Relaxed structures: amorphous Si70B24Sr6 oxide

A learned potential made each cell by melting and quenching, and DFT then relaxed it at 0 K.

A cell of the glass, with its volume free (B8O64Si25Sr2), relaxed in r2SCAN+rVV10:
99
Lattice="11.4365 0 0 0 11.4365 0 0 0 11.4365" pbc="T T T"
O 5.417 6.658 0.015
Si 7.913 1.224 0.208
O 9.023 7.603 0.36
O 9.332 1.852 0.728
O 0.726 8.037 0.859
Si 0.737 9.652 0.88
O 2.997 6.782 1.034
O 4.256 4.483 1.098
Si 4.436 6.095 1.162
O 7.194 8.916 1.175
O 2.23 10.209 1.185
B 7.988 7.779 1.273
O 6.824 1.302 1.405
O 9.688 4.554 1.648
O 0.804 5.549 1.817
Si 1.568 6.98 1.752
Si 9.612 2.914 1.933
O 11.222 10.154 2.1
B 4.563 3.824 2.259
O 7.77 6.866 2.269
O 3.815 0.676 2.449
Si 3.243 10.548 2.355
O 11.162 2.959 2.523
O 5.871 3.482 2.474
Si 11.105 4.642 2.519
O 4.408 9.433 2.522
O 5.136 6.402 2.589
Si 6.842 2.229 2.724
O 8.378 2.683 2.983
O 3.589 3.65 3.204
O 1.814 7.699 3.187
Si 6.552 6.698 3.333
B 10.628 10.389 3.255
B 3.268 0.669 3.745
O 10.309 0.222 3.792
O 2.553 10.902 3.861
O 6.256 1.428 3.978
O 11.03 5.144 4.039
Si 5.001 9.08 4.013
O 6.309 8.14 4.051
O 10.038 9.458 4.174
O 6.813 5.508 4.393
O 3.475 1.541 4.745
Si 3.701 3.154 4.746
Si 2.355 7.709 4.725
O 5.358 10.488 4.708
O 3.804 8.451 4.875
Si 9.446 10.826 4.929
O 7.881 11.067 4.886
Si 6.388 0.234 5.017
O 2.713 6.155 5.068
O 5.091 3.68 5.365
Si 6.492 4.466 5.587
Si 10.616 5.105 5.614
O 2.491 3.676 5.69
O 1.374 8.406 5.746
O 7.648 3.326 5.795
O 10.258 3.558 6.048
O 9.547 6.179 6.01
Si 2.146 5.178 6.203
O 6.039 0.757 6.499
O 0.58 5.419 6.452
O 9.888 10.796 6.487
Sr 10.685 8.126 6.677
Si 8.911 3.176 6.828
O 6.392 5.247 7.009
Sr 2.501 10.122 7.248
O 9.056 1.667 7.417
O 2.929 5.456 7.603
Si 9.198 0.107 7.805
O 2.757 1.139 7.805
Si 6.181 0.003 7.927
O 7.719 10.928 8.009
O 8.598 4.164 8.095
O 5.18 10.195 8.055
B 2.992 2.261 8.246
O 0.452 9.538 8.259
Si 7.083 4.669 8.367
B 3.512 4.777 8.605
O 6.226 3.335 8.762
O 3.234 3.405 8.782
O 5.863 1.051 9.11
O 5.247 7.839 9.101
O 10.055 11.17 9.105
Si 4.673 9.344 9.418
B 6.518 2.205 9.451
O 4.326 5.347 9.504
O 6.92 5.809 9.488
O 3.126 9.462 9.459
Si 11.007 9.868 9.515
O 10.135 8.485 9.823
Si 5.469 6.456 9.852
O 7.836 8.779 10.115
O 7.464 2.2 10.43
B 9.021 8.253 10.574
O 5.547 9.934 10.697
O 0.207 10.284 10.948
Si 7.06 9.727 11.189
O 7.931 11.102 11.25

A cell of the glass, with its volume free (B8O62Si24Sr2), relaxed in r2SCAN+rVV10:
96
Lattice="11.3995 0 0 0 11.3995 0 0 0 11.3995" pbc="T T T"
Si 10.317 10.269 0.129
Si 7.213 3.276 0.165
O 10.418 8.632 0.241
O 5.409 8.728 0.447
O 3.754 1.135 0.605
O 5.777 2.707 0.712
O 1.105 7.002 0.762
Si 2.555 6.321 0.946
O 7.78 4.388 1.178
Si 11.136 7.657 1.337
O 3.632 7.432 1.421
B 4.485 8.512 1.411
O 10.786 10.901 1.546
O 10.185 6.436 1.825
O 2.606 4.997 1.938
O 1.956 10.169 1.965
O 4.436 9.432 2.425
B 7.818 4.215 2.536
Si 0.424 10.183 2.529
O 0.02 8.604 2.644
Sr 3.967 2.246 2.798
O 7.377 3.029 3.066
Si 3.069 9.947 3.119
B 2.151 5.138 3.23
Si 9.39 6.403 3.238
O 8.284 5.224 3.31
O 8.698 7.855 3.398
O 1.716 6.396 3.539
O 0.507 11.009 3.875
O 3.312 11.356 3.887
O 2.217 4.065 4.058
O 2.554 8.84 4.187
O 8.322 1.305 4.347
B 7.664 2.501 4.325
O 7.003 9.615 4.406
O 10.373 6.088 4.46
Si 8.412 8.858 4.623
O 9.39 10.152 4.638
Si 2.13 7.41 4.747
O 5.58 7.78 4.655
O 5.187 1.413 4.783
B 5.795 9.146 4.78
Si 4.347 0.158 5.202
B 0.275 11.272 5.18
Si 9.141 0.259 5.26
O 4.906 10.008 5.333
O 7.436 3.264 5.42
O 10.672 0.756 5.492
B 1.797 3.957 5.457
O 3.35 6.633 5.478
O 5.582 5.298 5.719
O 0.849 7.479 5.719
Si 11.294 6.154 5.785
Si 4.932 6.784 5.752
O 0.795 4.836 5.87
O 8.449 7.958 5.978
O 1.032 10.633 6.102
O 2.347 3.056 6.21
Si 6.777 4.375 6.363
O 3.432 0.25 6.587
O 8.369 0.071 6.666
O 7.905 5.435 6.792
O 10.314 6.361 7.052
Si 8.752 6.776 7.065
Si 2.254 10.651 7.133
O 5.095 7.583 7.164
O 2.846 9.154 7.325
O 6.204 3.517 7.618
Si 3.907 8.228 8.088
O 10.459 0.248 8.232
Si 8.928 11.189 8.154
Sr 2.616 2.402 8.428
O 8.304 7.306 8.521
O 8.847 9.598 8.484
O 1.72 11.268 8.522
O 3.161 6.915 8.707
B 8.11 8.572 8.983
Si 5.676 3.528 9.127
O 4.371 4.529 9.086
O 7.967 0.611 9.162
Si 0.319 0.442 9.258
O 4.634 9.048 9.291
O 0.666 1.927 9.604
O 4.993 2.126 9.669
Si 3.985 5.964 9.731
O 7.169 8.773 9.955
O 6.86 3.972 10.131
O 5.36 6.715 10.167
Si 5.678 8.317 10.319
O 11.362 10.757 10.423
Si 7.811 0.541 10.77
O 3.011 5.648 10.959
O 6.242 0.305 11.125
Si 5.071 1.455 11.239
O 8.799 10.785 11.312
O 8.21 2.013 11.368

A cell of the glass, with its volume free (B8O62Si24Sr2), relaxed in r2SCAN+rVV10:
96
Lattice="11.166 0 0 0 11.166 0 0 0 11.166" pbc="T T T"
O 10.008 4.756 0.03
O 9.665 2.067 0.138
Si 4.328 1.636 0.436
Si 5.514 5.629 0.433
Si 0.451 10.463 0.378
O 4.905 0.078 0.478
Si 9.097 0.599 0.573
O 0.914 3.148 0.592
Si 10.455 3.383 0.706
O 2.839 1.81 1.042
O 4.995 8.848 1.245
O 10.342 10.945 1.249
O 6.464 4.622 1.275
O 1.698 10.101 1.296
B 1.598 2.25 1.366
O 5.308 2.325 1.511
O 4.604 6.377 1.568
O 8.013 0.916 1.728
Si 5.095 10.372 1.813
O 10.213 3.549 2.322
Si 4.434 7.738 2.34
Si 5.956 3.529 2.351
O 0.982 1.785 2.541
O 2.902 8.214 2.632
Si 2.457 9.794 2.647
O 6.359 10.412 2.778
O 3.82 10.668 2.76
Si 8.038 1.538 3.222
O 7.223 2.945 3.196
O 4.776 4.194 3.246
Si 10.856 2.438 3.301
O 9.602 1.492 3.722
O 5.292 7.821 3.714
O 1.623 10.184 3.956
B 6.643 10.668 4.098
O 7.361 0.612 4.375
Si 3.951 4.553 4.578
O 2.654 3.578 4.744
O 3.31 6.077 4.671
O 0.142 2.908 4.78
Si 5.208 8.6 5.138
O 6.273 9.831 5.1
O 1.397 8.034 5.243
O 0.86 5.449 5.251
Si 2.135 9.485 5.33
O 3.723 9.16 5.379
Si 1.232 3.883 5.46
Si 1.996 6.573 5.529
O 4.981 4.333 5.758
O 9.446 9.752 5.896
B 8.734 8.816 6.259
O 5.652 7.687 6.4
Sr 10.472 0.755 6.476
O 1.735 10.511 6.474
O 8.022 7.796 6.586
O 1.215 3.546 7.017
O 2.376 6.637 7.105
B 6.759 7.599 7.206
Si 5.28 3.841 7.253
O 9.008 2.17 7.444
O 6.88 3.863 7.376
O 4.723 2.346 7.535
B 1.722 10.365 7.928
O 4.519 4.928 8.197
O 0.289 10.152 8.234
Si 7.845 2.85 8.261
Si 2.096 7.574 8.403
O 2.541 9.147 8.355
O 2.08 0.458 8.534
O 6.634 7.393 8.509
Si 0.844 3.801 8.578
O 5.116 10.985 8.589
O 10.705 4.758 8.731
O 0.486 7.574 8.71
Si 5.268 1.372 8.757
O 6.829 1.804 8.999
O 9.291 9.128 8.994
O 0.644 2.297 9.139
Si 10.887 8.954 9.144
O 2.121 4.473 9.308
B 1.244 1.086 9.402
O 8.341 3.856 9.447
Si 3.531 5.238 9.42
O 3.134 6.87 9.479
Si 9.384 5.033 9.705
O 8.649 6.478 9.663
Sr 4.914 9.048 9.733
B 7.391 7.185 9.814
B 8.427 9.509 10.017
O 4.425 2.013 10.06
O 7.488 8.606 10.371
O 0.882 0.508 10.594
O 8.518 10.776 10.587
O 6.381 6.582 10.68
O 0.075 9.136 10.715
O 4.336 4.87 10.771

A cell of the glass, with its volume free (B10O67Si25Sr2), relaxed in r2SCAN+rVV10:
104
Lattice="11.6485 0 0 0 11.6485 0 0 0 11.6485" pbc="T T T"
Si 8.579 6.884 0.049
Si 2.288 3.231 0.069
O 0.666 2.946 0.178
Si 6.715 4.634 0.171
O 0.058 0.344 0.419
O 8.191 5.275 0.358
O 7.459 7.904 0.449
Sr 6.063 9.81 0.599
B 0.65 10.811 0.716
O 9.774 2.086 0.762
O 10.051 7.215 0.757
Si 11.391 1.833 0.912
Si 3.18 7.596 0.952
O 3.518 6.055 1.198
O 1.597 7.81 1.237
O 2.755 3.865 1.504
O 6.001 4.478 1.635
B 9.08 2.79 1.721
O 7.757 2.665 2.008
B 3.272 5.008 2.039
O 4.008 8.525 2.026
O 0.526 10.234 1.983
B 10.1 7.257 2.106
Si 0.83 8.655 2.38
O 0.094 1.804 2.538
O 5.876 11.09 2.533
O 9.831 3.594 2.554
Si 6.773 3.693 2.837
O 9.07 6.695 2.794
O 11.139 7.875 2.791
O 3.495 5.087 3.398
Si 10.945 2.892 3.482
Si 3.547 8.617 3.593
O 1.913 8.856 3.606
O 5.701 2.931 3.761
O 7.578 4.726 3.791
O 0.299 4.048 3.905
Si 5.48 10.962 4.023
Sr 1.949 11.584 3.963
Si 8.577 5.938 4.117
O 3.947 7.272 4.345
O 4.149 9.948 4.26
B 3.836 5.912 4.443
O 4.77 0.667 4.7
O 10.3 2.126 4.744
O 9.932 5.484 4.927
O 6.75 10.458 4.915
Si 5.433 2.093 5.121
O 7.862 7.02 5.094
Si 0.656 4.387 5.447
B 10.843 6.437 5.4
O 2.109 3.71 5.483
O 0.454 11.151 5.514
O 0.484 6.005 5.63
O 10.403 7.709 5.642
O 4.06 5.396 5.691
O 6.835 1.872 5.867
B 6.993 9.798 6.066
O 4.434 2.823 6.161
Si 8.848 7.781 6.165
Si 3.414 4.052 6.349
O 8.233 9.253 6.342
Si 10.445 2.345 6.368
O 11.379 3.653 6.551
B 11.338 11.385 6.558
O 11.099 1.051 7.029
O 9.008 2.633 7.037
O 5.971 9.645 6.961
Si 7.613 1.865 7.274
O 10.674 10.439 7.348
O 8.932 6.872 7.503
O 7.836 0.303 7.698
O 2.761 4.277 7.813
O 6.793 2.554 8.477
Si 6.008 9.088 8.475
O 6.826 7.746 8.669
B 10.588 10.668 8.687
Si 8.032 6.69 8.816
O 4.877 4.83 8.879
O 7.2 5.291 8.876
O 4.497 8.764 8.858
Si 3.281 4.978 9.175
O 2.907 6.56 9.184
Si 7.917 11.305 9.191
O 2.002 9.069 9.263
O 6.74 10.194 9.425
O 9.39 10.684 9.389
O 0.085 10.893 9.387
B 5.988 5.257 9.513
O 2.601 0.084 9.616
Si 3.241 8.091 9.588
O 4.923 1.499 9.923
Si 1.562 10.515 9.866
Si 6.448 2.02 9.979
O 8.956 6.901 10.099
O 7.519 0.805 10.279
O 2.668 4.222 10.475
Si 3.747 0.639 10.698
O 5.843 5.602 10.848
O 6.702 3.19 11.06
O 3.652 8.073 11.161
O 1.421 10.183 11.469
O 4.284 11.087 11.527
O 2.977 1.791 11.595

A cell of the glass, with its volume free (B8O64Si25Sr2), relaxed in r2SCAN+rVV10:
99
Lattice="11.4449 0 0 0 11.4449 0 0 0 11.4449" pbc="T T T"
O 4.586 5.241 0.375
O 8.923 7.515 0.598
O 7.289 3.429 0.805
O 1.315 8.837 0.807
Sr 6.859 8.715 1.101
O 10.661 10.478 1.176
O 9.021 0.712 1.259
B 4.381 4.631 1.602
O 7.467 5.958 1.577
O 9.922 5.596 1.725
B 8.821 6.528 1.754
Si 0.585 9.875 1.817
O 3.111 4.264 1.913
B 9.934 11.387 1.923
Si 7.061 4.457 2.073
O 1.593 11.112 2.094
O 5.44 4.437 2.424
O 0.59 3.975 2.567
O 7.178 10.173 2.766
Si 10.923 5.141 2.923
O 2.383 2.013 3.048
Si 2.11 3.615 2.999
O 8.736 7.404 2.957
O 0.184 9.06 3.115
O 10.182 0.05 3.236
O 0.443 6.424 3.312
Si 2.214 0.437 3.366
O 7.802 4.073 3.401
O 3.618 11.084 3.676
O 9.338 2.388 3.964
Si 0.3 7.817 4.103
O 10.032 4.693 4.182
B 8.898 3.712 4.279
Si 7.327 10.307 4.328
Si 9.527 0.911 4.468
O 2.488 4.25 4.456
Si 8.842 7.639 4.533
O 1.223 0.24 4.616
O 8.201 0.094 4.915
O 10.391 7.819 4.995
O 1.649 8.178 4.952
O 7.9 8.893 4.995
Si 4.273 10.438 5.001
O 5.867 10.403 5.067
B 2.928 7.869 5.208
O 3.93 8.822 5.232
B 0.536 0.98 5.536
O 8.177 6.499 5.51
O 3.363 6.577 5.488
O 10.637 0.861 5.668
O 8.443 3.814 5.689
Si 2.4 5.231 5.707
O 0.88 5.74 5.952
O 3.747 11.327 6.224
O 1.26 1.845 6.327
Si 8.625 5.201 6.42
Sr 5.934 7.453 6.632
O 2.909 4.545 7.088
O 10.025 5.452 7.209
Si 0.042 6.111 7.288
O 11.369 7.718 7.505
O 7.447 5.382 7.58
Si 3.991 0.141 7.79
Si 1.54 1.733 7.908
O 5.59 0.284 8.119
O 3.115 1.422 8.193
O 0.542 0.602 8.442
Si 2.121 4.477 8.531
O 0.974 5.619 8.537
O 4.908 8.076 8.604
O 3.436 10.29 8.574
O 1.273 3.115 8.671
O 7.599 10.531 8.706
B 6.296 10.893 8.938
Si 11.361 8.317 8.998
O 10.717 9.812 9.052
Si 7.297 5.017 9.151
O 7.604 3.486 9.539
O 5.738 5.338 9.472
Si 4.373 9.28 9.46
O 1.41 8.363 9.597
O 8.113 8.364 9.628
Si 11.361 11.197 9.642
O 3.216 4.562 9.695
B 8.061 9.716 9.729
O 10.503 7.326 9.933
O 8.316 5.863 10.047
O 5.657 10.211 9.979
O 10.133 0.608 10.284
Si 4.666 4.518 10.38
Si 9.003 7.237 10.466
O 5.282 3.003 10.601
O 1.194 10.775 10.58
O 7.447 1.256 10.723
Si 6.901 2.779 10.831
O 3.508 9.116 10.847
Si 1.893 9.302 10.821
O 8.33 10.272 10.964
Si 8.765 0.412 11.144

A cell of the glass, with its volume free (B8O63Si24Sr3), relaxed in r2SCAN+rVV10:
98
Lattice="11.3832 0 0 0 11.3832 0 0 0 11.3832" pbc="T T T"
O 10.266 8.457 0.224
O 6.096 2.318 0.281
O 2.608 9.033 0.251
O 5.129 5.119 0.41
Si 6.588 7.89 0.649
O 9.825 6.19 0.796
Si 2.404 7.555 0.916
O 8.576 1.778 1.348
O 6.506 9.335 1.348
Si 7.181 2.645 1.397
O 0.91 7.211 1.359
O 7.392 4.245 1.461
Si 10.707 7.434 1.477
Si 6.132 5.229 1.662
O 6.642 6.77 1.868
O 3.266 7.462 2.306
O 2.831 5.149 2.695
Si 8.235 1.142 2.838
Si 6.55 10.089 2.768
O 7.902 10.957 2.799
O 6.805 2.03 2.911
O 10.126 7.846 2.883
O 3.855 2.574 2.961
O 5.392 4.837 3.048
Sr 2.073 0.934 3.163
B 3.078 6.423 3.22
Si 3.89 4.099 3.334
O 5.214 10.9 3.309
O 0.305 2.238 3.605
O 1.939 9.853 3.611
O 9.177 1.504 4.037
O 6.404 9.116 4.087
B 10.037 7.34 4.221
B 2.963 9.475 4.187
O 8.938 6.226 4.312
Si 10.443 2.455 4.516
O 9.938 4.019 4.519
O 3.329 6.591 4.526
B 5.288 10.03 4.544
O 11.28 6.765 4.649
B 8.977 4.931 4.718
Sr 6.496 6.779 4.652
O 4.09 9.238 4.771
O 3.892 4.172 4.979
Sr 5.035 1.843 5.05
O 9.509 8.412 5.067
O 7.779 4.546 5.428
O 2.805 0.942 5.554
O 5.596 10.851 5.688
Si 3.353 5.42 5.946
O 10.563 1.934 6.052
Si 0.469 6.576 6.125
O 1.739 5.604 6.165
O 4.729 6.407 6.427
Si 9.41 9.308 6.368
O 10.41 10.588 6.445
O 7.907 9.919 6.457
O 0.776 8.071 6.741
O 7.174 1.054 6.949
Si 6.706 10.859 6.866
Si 2.347 0.378 6.971
O 2.455 10.12 6.966
Si 10.699 0.69 7.059
Si 7.671 4.536 7.061
O 10.693 5.997 7.134
B 4.424 7.463 7.235
O 6.124 4.319 7.409
O 3.536 4.462 7.389
O 0.853 0.704 7.56
O 8.145 5.993 7.58
O 3.13 7.634 7.565
O 5.407 8.336 7.622
Si 1.946 8.733 7.603
O 8.488 3.294 7.681
O 9.482 8.343 7.684
Si 9.543 6.759 7.971
O 3.423 0.908 8.121
Si 8.144 1.766 8.095
O 9.539 0.951 8.214
O 6.008 10.479 8.292
Si 4.801 4.47 8.352
B 5.186 9.398 8.486
O 1.612 8.954 9.182
O 4.779 5.827 9.277
B 3.571 0.565 9.433
O 7.223 1.767 9.428
O 4.966 3.267 9.419
O 4.215 9.377 9.438
O 9.748 6.607 9.559
O 4.721 0.834 10.114
Si 5.771 2.05 10.105
Si 2.748 9.628 10.136
O 2.598 11.239 10.123
Si 4.488 6.242 10.802
Si 9.372 7.222 10.982
O 7.806 7.651 11.016
O 2.936 6.492 11.167
O 5.259 7.625 11.169
